Relaxed crystal structures

TmCo4Sn6 (I-42m), relaxed in r2SCAN:
{"group": "I-42m", "cell": {"a": 6.627, "c": 9.344}, "sites": [["Tm", "2a", 0, 0, 0], ["Co", "8i", 0.1764, 0.1764, 0.4265], ["Sn", "4c", 0, 0.5, 0], ["Sn", "8i", 0.1711, 0.1711, 0.7075]]}

ZrCoSn (F-43m), relaxed in r2SCAN:
{"group": "F-43m", "cell": {"a": 6.157}, "sites": [["Zr", "4a", 0, 0, 0], ["Sn", "4b", 0.5, 0.5, 0.5], ["Co", "4c", 0.25, 0.25, 0.25]]}

Zr4Co7Sn4 (P-43m), relaxed in r2SCAN:
{"group": "P-43m", "cell": {"a": 6.228}, "sites": [["Zr", "4e", 0.2422, 0.2422, 0.2422], ["Sn", "4e", 0.7492, 0.7492, 0.7492], ["Co", "1b", 0.5, 0.5, 0.5], ["Co", "3c", 0, 0.5, 0.5], ["Co", "3d", 0.5, 0, 0]]}

Zr2Co3Sn2 (Pn-3m), relaxed in r2SCAN:
{"group": "Pn-3m", "origin": 1, "cell": {"a": 6.208}, "sites": [["Zr", "4b", 0.25, 0.25, 0.25], ["Sn", "4c", 0.75, 0.75, 0.75], ["Co", "6d", 0, 0.5, 0.5]]}

Zr2Co3Sn2 (P-4m2), relaxed in r2SCAN:
{"group": "P-4m2", "cell": {"a": 4.368, "c": 6.244}, "sites": [["Zr", "2g", 0, 0.5, 0.2655], ["Sn", "2g", 0, 0.5, 0.7492], ["Co", "1a", 0, 0, 0], ["Co", "1b", 0.5, 0.5, 0], ["Co", "1c", 0.5, 0.5, 0.5]]}

Zr4Co7Sn4 (I-42m), relaxed in r2SCAN:
{"group": "I-42m", "cell": {"a": 6.229, "c": 12.466}, "sites": [["Zr", "8i", 0.2429, 0.2429, 0.1212], ["Sn", "8i", 0.2494, 0.2494, 0.8747], ["Co", "2b", 0, 0, 0.5], ["Co", "4d", 0, 0.5, 0.25], ["Co", "4c", 0, 0.5, 0], ["Co", "4e", 0, 0, 0.2562]]}

Zr4Co7Sn4 (R3m), relaxed in r2SCAN:
{"group": "R3m", "cell": {"a": 4.41, "c": 42.971}, "sites": [["Zr", "3a", 0, 0, 0], ["Zr", "3a", 0, 0, 0.2476], ["Zr", "3a", 0, 0, 0.5023], ["Zr", "3a", 0, 0, 0.7508], ["Sn", "3a", 0, 0, 0.1271], ["Sn", "3a", 0, 0, 0.3754], ["Sn", "3a", 0, 0, 0.6246], ["Sn", "3a", 0, 0, 0.8745], ["Co", "3a", 0, 0, 0.0635], ["Co", "3a", 0, 0, 0.3119], ["Co", "3a", 0, 0, 0.4387], ["Co", "3a", 0, 0, 0.5635], ["Co", "3a", 0, 0, 0.6877], ["Co", "3a", 0, 0, 0.8133], ["Co", "3a", 0, 0, 0.9375]]}
